Relaxed crystal structures

Cd3SeS2 (Fdd2), relaxed in r2SCAN+rVV10:
{"group": "Fdd2", "cell": {"a": 8.391, "b": 25.18, "c": 11.857}, "sites": [["Cd", "16b", 0.0003, 0.2462, 0], ["Cd", "16b", 0.007, 0.0815, 0.5045], ["Cd", "16b", 0.0073, 0.4174, 0.5066], ["Se", "16b", 0.0007, 0.3317, 0.1283], ["S", "8a", 0, 0, 0.1292], ["S", "8a", 0, 0, 0.6293], ["S", "16b", 0.0004, 0.1656, 0.1284]]}

Cr4Se3S3 (Cmc21), relaxed in r2SCAN+rVV10:
{"group": "Cmc2_1", "cell": {"a": 10.533, "b": 6.139, "c": 11.404}, "sites": [["Cr", "4a", 0, 0.3373, 0.112], ["Cr", "8b", 0.3329, 0.3292, 0.124], ["Cr", "4a", 0, 0.3271, 0.388], ["S", "4a", 0, -0.0161, 0.0098], ["S", "8b", 0.3348, 0.0103, 0.0045], ["Se", "4a", 0, 0.659, 0.2476], ["Se", "8b", 0.337, 0.6658, 0.2496]]}

Cr2S3 (R-3c), relaxed in r2SCAN+rVV10:
{"group": "R-3c", "cell": {"a": 6.017, "c": 16.201}, "sites": [["Cr", "12c", 0, 0, 0.3464], ["S", "18e", 0.3071, 0, 0.25]]}

Cr4SeS5 (C2), relaxed in r2SCAN+rVV10:
{"group": "C2", "cell": {"a": 10.511, "b": 6.076, "c": 6.521, "beta": 123.36}, "sites": [["Cr", "4c", 0.0969, 0, 0.2933], ["Cr", "4c", 0.1001, 0.4906, 0.7849], ["Se", "2a", 0, 0.682, 0], ["S", "2b", 0, 0.8026, 0.5], ["S", "4c", 0.1525, 0.149, 0.0006], ["S", "4c", 0.1533, 0.3435, 0.4988]]}

Cr2S3 (Pbcn), relaxed in r2SCAN+rVV10:
{"group": "Pbcn", "cell": {"a": 8.692, "b": 6.061, "c": 6.245}, "sites": [["Cr", "8d", 0.1038, 0.2517, 0.0387], ["S", "8d", 0.1538, 0.3905, 0.3986], ["S", "4c", 0, 0.9488, 0.25]]}

Cr6Se2S7 (Pca21), relaxed in r2SCAN+rVV10:
{"group": "Pca2_1", "cell": {"a": 6.118, "b": 26.604, "c": 6.345}, "sites": [["Cr", "4a", 0.494, 0.1135, 0.043], ["Cr", "4a", 0.4983, 0.0473, 0.4628], ["Cr", "4a", -0.0011, 0.2902, 0.4753], ["Cr", "4a", -0.0061, 0.224, 0.8951], ["Cr", "4a", 0.5009, 0.3851, 0.4746], ["Cr", "4a", 0.5016, 0.4524, 0.8986], ["Se", "4a", 0.6498, 0.1356, 0.3935], ["Se", "4a", 0.1498, 0.202, 0.5446], ["S", "4a", 0.643, 0.0311, 0.1039], ["S", "4a", 0.1979, 0.0822, 0.2521], ["S", "4a", 0.1424, 0.3064, 0.8346], ["S", "4a", 0.6978, 0.2554, 0.686], ["S", "4a", 0.6423, 0.3688, 0.8328], ["S", "4a", 0.6417, 0.4686, 0.54], ["S", "4a", 0.1994, 0.4188, 0.6866]]}

Cr6Se2S7 (Cc), relaxed in r2SCAN+rVV10:
{"group": "Cc", "cell": {"a": 10.508, "b": 18.215, "c": 6.637, "beta": 123.84}, "sites": [["Cr", "4a", 0.1537, 0.2489, 0.461], ["Cr", "4a", 0.3361, 0.2471, 0.0068], ["Cr", "4a", 0.4846, 0.419, 0.9398], ["Cr", "4a", 0.6634, 0.4196, 0.4967], ["Cr", "4a", 0.9748, 0.4188, 0.4498], ["Cr", "4a", 0.1678, 0.4188, 0.0095], ["Se", "4a", 0.2602, 0.3081, 0.2566], ["Se", "4a", 0.5557, 0.3559, 0.6946], ["S", "4a", 0.5803, 0.3094, 0.2186], ["S", "4a", 0.9065, 0.3041, 0.2438], ["S", "4a", 0.9126, 0.3665, 0.7194], ["S", "4a", 0.2359, 0.3597, 0.7414], ["S", "4a", 0.4166, 0.471, 0.2092], ["S", "4a", 0.728, 0.4711, 0.2257], ["S", "4a", 0.0724, 0.4781, 0.2266]]}

Cr4SeS5 (C2), relaxed in r2SCAN+rVV10:
{"group": "C2", "cell": {"a": 10.394, "b": 6.029, "c": 11.538, "beta": 107}, "sites": [["Cr", "4c", 0.0424, 0.3333, 0.1315], ["Cr", "4c", 0.3661, 0.3153, 0.1111], ["Cr", "4c", 0.4529, 0.6699, 0.3686], ["Cr", "4c", 0.8035, 0.6623, 0.389], ["S", "2a", 0, 0.6475, 0], ["S", "4c", 0.3434, 0.6648, 0.0025], ["Se", "4c", 0.0853, -0.0108, 0.2506], ["S", "4c", 0.4133, 0.0041, 0.2494], ["S", "4c", 0.7591, -0.0335, 0.25], ["S", "2b", 0.5, 0.3532, 0.5], ["S", "4c", 0.1593, 0.3246, 0.495]]}

Cr4SeS5 (C2), relaxed in HSE06:
{"group": "C2", "cell": {"a": 10.55, "b": 6.098, "c": 6.532, "beta": 123.44}, "sites": [["Cr", "4c", 0.097, 0, 0.2931], ["Cr", "4c", 0.1, 0.4908, 0.7847], ["Se", "2a", 0, 0.6839, 0], ["S", "2b", 0, 0.8005, 0.5], ["S", "4c", 0.1516, 0.148, 0.0007], ["S", "4c", 0.1523, 0.3446, 0.4986]]}

Cr4SeS5 (P1), relaxed in r2SCAN+rVV10:
{"group": "P1", "cell": {"a": 6.514, "b": 6.635, "c": 6.568, "alpha": 53.79, "beta": 54.61, "gamma": 54.36}, "sites": [["Cr", "1a", 0, 0, 0], ["Cr", "1a", 0.1779, 0.1542, 0.1798], ["Cr", "1a", 0.3462, 0.3432, 0.3482], ["Cr", "1a", 0.672, 0.6575, 0.6914], ["Se", "1a", 0.907, 0.579, 0.265], ["S", "1a", 0.2675, 0.9328, 0.5854], ["S", "1a", 0.5761, 0.2588, 0.9422], ["S", "1a", 0.7708, 0.0628, 0.4169], ["S", "1a", 0.4138, 0.759, 0.0847], ["S", "1a", 0.0891, 0.4035, 0.7676]]}

Cr4SeS5 (Iba2), relaxed in r2SCAN+rVV10:
{"group": "Iba2", "cell": {"a": 11.227, "b": 11.26, "c": 11.304}, "sites": [["Cr", "8c", 0.2462, 0.0034, 0.2496], ["Cr", "8c", 0.457, 0.7463, 0.25], ["Cr", "8c", 0.2456, 0.2079, 0.0029], ["Cr", "4a", 0, 0, 0.455], ["Cr", "4b", 0, 0.5, 0.5608], ["Se", "8c", 0.3932, 0.9123, 0.3895], ["S", "8c", 0.3815, 0.1456, 0.1631], ["S", "8c", 0.1599, 0.1361, 0.392], ["S", "8c", 0.6067, 0.5907, 0.6141], ["S", "8c", 0.6142, 0.361, 0.8407], ["S", "8c", 0.8401, 0.366, 0.6147]]}
